Relaxed surfaces of NdMnIrSi2 (P4/nmm)

Miller indices refer to the conventional cell with roughly a = 4.1 Å, c = 9.9 Å. A slab's termination, or an adsorbate's site, needn't be the most stable one. Unless it was free, the lattice is the bulk crystal's, which may come from another functional.

A (001) slab (8 Ir, 8 Mn, 8 Nd and 16 Si atoms), relaxed in RPBE with the first 26 atoms held:
40
Lattice="5.9448 0 0 0 5.9448 0 0 0 36.0079" pbc="T T F"
Ir 1.486 0 11.498
Ir 4.459 2.972 11.498
Nd 4.459 0 12.784
Nd 1.486 2.972 12.784
Si 1.486 0 13.97
Si 4.459 2.972 13.97
Mn 0 1.486 15.394
Mn 2.972 1.486 15.394
Mn 0 4.459 15.394
Mn 2.972 4.459 15.394
Si 4.459 0 16.818
Si 1.486 2.972 16.818
Nd 1.486 0 18.004
Nd 4.459 2.972 18.004
Ir 4.459 0 19.29
Ir 1.486 2.972 19.29
Si 0 1.486 20.516
Si 2.972 1.486 20.516
Si 0 4.459 20.516
Si 2.972 4.459 20.516
Ir 1.486 0 21.742
Ir 4.459 2.972 21.742
Nd 4.459 0 23.028
Nd 1.486 2.972 23.028
Si 1.486 0 24.214
Si 4.459 2.972 24.214
Nd 1.486 0 8.028
Ir 4.459 0 9.068
Ir 1.486 2.972 9.068
Si 3.009 1.523 10.229
Si 5.908 1.523 10.229
Si 3.009 4.421 10.229
Si 5.908 4.421 10.229
Mn 0.037 1.449 25.616
Mn 2.935 1.449 25.616
Mn 0.037 4.496 25.616
Mn 2.935 4.496 25.616
Si 4.459 0 26.888
Si 1.486 2.972 26.888
Nd 4.459 2.972 27.831

A (001) slab (8 Ir, 8 Mn, 8 Nd and 16 Si atoms), relaxed in RPBE with the first 21 atoms held:
40
Lattice="5.9448 0 0 0 5.9448 0 0 0 36.0079" pbc="T T F"
Nd 1.486 0 6.778
Ir 4.459 0 7.818
Ir 1.486 2.972 7.818
Si 3.009 1.523 8.979
Si 5.908 1.523 8.979
Si 3.009 4.421 8.979
Si 5.908 4.421 8.979
Ir 1.486 0 10.248
Ir 4.459 2.972 10.248
Nd 4.459 0 11.534
Nd 1.486 2.972 11.534
Si 1.486 0 12.72
Si 4.459 2.972 12.72
Mn 0 1.486 14.144
Mn 2.972 1.486 14.144
Mn 0 4.459 14.144
Mn 2.972 4.459 14.144
Si 4.459 0 15.568
Si 1.486 2.972 15.568
Nd 1.486 0 16.754
Nd 4.459 2.972 16.754
Ir 4.459 0 18.041
Ir 1.486 2.972 18.041
Si 2.996 1.51 19.27
Si 5.921 1.51 19.27
Si 2.996 4.435 19.27
Si 5.921 4.435 19.27
Ir 1.486 0 20.436
Ir 4.459 2.972 20.549
Nd 4.459 0 21.785
Nd 1.486 2.972 21.785
Si 1.486 0 22.871
Si 4.459 2.972 23.03
Mn 0.067 1.419 24.355
Mn 2.905 1.419 24.355
Mn 0.067 4.526 24.355
Mn 2.905 4.526 24.355
Si 4.459 0 25.628
Si 1.486 2.972 25.628
Nd 4.459 2.972 26.538

A (001) slab (8 Ir, 8 Mn, 8 Nd and 16 Si atoms), relaxed in RPBE with the first 21 atoms held:
40
Lattice="5.9448 0 0 0 5.9448 0 0 0 36.0079" pbc="T T F"
Nd 4.459 2.972 6.927
Si 4.459 0 7.87
Si 1.486 2.972 7.87
Mn 0.037 1.449 9.142
Mn 2.935 1.449 9.142
Mn 0.037 4.496 9.142
Mn 2.935 4.496 9.142
Si 1.486 0 10.544
Si 4.459 2.972 10.544
Nd 4.459 0 11.73
Nd 1.486 2.972 11.73
Ir 1.486 0 13.016
Ir 4.459 2.972 13.016
Si 0 1.486 14.242
Si 2.972 1.486 14.242
Si 0 4.459 14.242
Si 2.972 4.459 14.242
Ir 4.459 0 15.468
Ir 1.486 2.972 15.468
Nd 1.486 0 16.754
Nd 4.459 2.972 16.754
Si 4.459 0 17.939
Si 1.486 2.972 17.939
Mn 0.028 1.458 19.368
Mn 2.944 1.458 19.368
Mn 0.028 4.487 19.368
Mn 2.944 4.487 19.368
Si 4.459 2.972 20.709
Si 1.486 0 20.87
Nd 4.459 0 21.968
Nd 1.486 2.972 21.968
Ir 4.459 2.972 23.176
Ir 1.486 0 23.39
Si 3.047 1.56 24.537
Si 5.871 1.56 24.537
Si 3.047 4.384 24.537
Si 5.871 4.384 24.537
Ir 4.459 0 25.698
Ir 1.486 2.972 25.698
Nd 1.486 0 26.711

A (001) slab with O added as an adsorbate (16 Ir, 16 Mn, 16 Nd, 1 O and 32 Si atoms), relaxed in RPBE with the first 42 atoms held:
81
Lattice="5.9448 5.9448 0 -5.9448 5.9448 0 0 0 36.0079" pbc="T T F"
Nd -4.459 5.945 6.778
Nd 1.486 5.945 6.778
Ir 1.486 2.972 7.818
Ir -1.486 5.945 7.818
Ir 4.459 5.945 7.818
Ir 1.486 8.917 7.818
Si -0.037 1.523 8.979
Si -2.935 4.421 8.979
Si -0.037 4.421 8.979
Si 3.009 4.421 8.979
Si -2.935 7.468 8.979
Si -0.037 7.468 8.979
Si 3.009 7.468 8.979
Si -0.037 10.366 8.979
Ir -1.486 2.972 10.248
Ir -4.459 5.945 10.248
Ir 1.486 5.945 10.248
Ir -1.486 8.917 10.248
Nd 1.486 2.972 11.534
Nd -1.486 5.945 11.534
Nd 4.459 5.945 11.534
Nd 1.486 8.917 11.534
Si -1.486 2.972 12.72
Si -4.459 5.945 12.72
Si 1.486 5.945 12.72
Si -1.486 8.917 12.72
Mn 0 1.486 14.144
Mn -2.972 4.459 14.144
Mn 0 4.459 14.144
Mn 2.972 4.459 14.144
Mn -2.972 7.431 14.144
Mn 0 7.431 14.144
Mn 2.972 7.431 14.144
Mn 0 10.403 14.144
Si 1.486 2.972 15.568
Si -1.486 5.945 15.568
Si 4.459 5.945 15.568
Si 1.486 8.917 15.568
Nd -1.486 2.972 16.754
Nd -4.459 5.945 16.754
Nd 1.486 5.945 16.754
Nd -1.486 8.917 16.754
Ir 1.48 2.97 18.04
Ir -1.486 5.939 18.041
Ir 4.459 5.952 18.045
Ir 1.492 8.915 18.04
Si -0.014 1.506 19.275
Si -2.952 4.436 19.273
Si -0.02 4.436 19.273
Si 2.98 4.445 19.259
Si -2.961 7.444 19.263
Si -0.012 7.444 19.263
Si 2.987 7.451 19.275
Si -0.008 10.39 19.259
Ir -1.486 2.972 20.546
Ir -4.452 5.942 20.453
Ir 1.479 5.942 20.453
Ir -1.486 8.916 20.505
Nd 4.459 5.942 21.739
Nd 1.488 2.971 21.794
Nd -1.486 5.944 21.794
Nd 1.484 8.916 21.794
Si -4.462 5.951 22.898
Si 1.49 5.951 22.898
Si -1.486 2.95 23.04
Si -1.486 8.915 22.98
Mn 2.952 4.502 24.305
Mn 0.021 10.447 24.305
Mn 0.039 1.405 24.378
Mn -3.042 4.514 24.361
Mn 0.069 4.514 24.361
Mn 2.933 7.35 24.378
Mn -2.998 7.386 24.378
Mn 0.025 7.386 24.378
Si 1.495 2.976 25.619
Si -1.486 5.927 25.64
Si 1.478 8.921 25.619
Si 4.459 5.926 25.705
Nd -1.486 2.989 26.586
Nd -1.486 9.175 26.766
O 4.459 5.422 27.327

A (001) slab (16 Ir, 16 Mn, 16 Nd and 32 Si atoms), relaxed in RPBE with the first 42 atoms held:
80
Lattice="5.9448 5.9448 0 -5.9448 5.9448 0 0 0 36.0079" pbc="T T F"
Nd -4.459 5.945 6.778
Nd 1.486 5.945 6.778
Ir 1.486 2.972 7.818
Ir -1.486 5.945 7.818
Ir 4.459 5.945 7.818
Ir 1.486 8.917 7.818
Si -0.037 1.523 8.979
Si -2.935 4.421 8.979
Si -0.037 4.421 8.979
Si 3.009 4.421 8.979
Si -2.935 7.468 8.979
Si -0.037 7.468 8.979
Si 3.009 7.468 8.979
Si -0.037 10.366 8.979
Ir -1.486 2.972 10.248
Ir -4.459 5.945 10.248
Ir 1.486 5.945 10.248
Ir -1.486 8.917 10.248
Nd 1.486 2.972 11.534
Nd -1.486 5.945 11.534
Nd 4.459 5.945 11.534
Nd 1.486 8.917 11.534
Si -1.486 2.972 12.72
Si -4.459 5.945 12.72
Si 1.486 5.945 12.72
Si -1.486 8.917 12.72
Mn 0 1.486 14.144
Mn -2.972 4.459 14.144
Mn 0 4.459 14.144
Mn 2.972 4.459 14.144
Mn -2.972 7.431 14.144
Mn 0 7.431 14.144
Mn 2.972 7.431 14.144
Mn 0 10.403 14.144
Si 1.486 2.972 15.568
Si -1.486 5.945 15.568
Si 4.459 5.945 15.568
Si 1.486 8.917 15.568
Nd -1.486 2.972 16.754
Nd -4.459 5.945 16.754
Nd 1.486 5.945 16.754
Nd -1.486 8.917 16.754
Ir 1.486 2.973 18.042
Ir -1.486 5.945 18.042
Ir 4.459 5.945 18.042
Ir 1.486 8.917 18.042
Si -0.023 1.509 19.269
Si -2.949 4.435 19.269
Si -0.023 4.435 19.269
Si 2.995 4.436 19.269
Si -2.949 7.455 19.269
Si -0.024 7.455 19.269
Si 2.995 7.454 19.269
Si -0.023 10.381 19.269
Ir -4.458 5.945 20.434
Ir 1.486 5.945 20.434
Ir -1.486 2.972 20.545
Ir -1.486 8.918 20.545
Nd 1.486 2.973 21.776
Nd -1.486 5.945 21.777
Nd 4.459 5.945 21.776
Nd 1.486 8.917 21.776
Si -4.459 5.945 22.871
Si 1.487 5.945 22.871
Si -1.486 2.972 23.031
Si -1.486 8.918 23.03
Mn 0.068 1.418 24.349
Mn -3.041 4.527 24.347
Mn 0.069 4.527 24.347
Mn 2.905 4.528 24.348
Mn -3.042 7.364 24.347
Mn 0.07 7.364 24.347
Mn 2.904 7.362 24.349
Mn 0.067 10.473 24.348
Si 1.486 2.974 25.62
Si -1.486 5.946 25.615
Si 4.459 5.945 25.623
Si 1.486 8.919 25.62
Nd -1.486 2.973 26.529
Nd -1.486 8.918 26.529
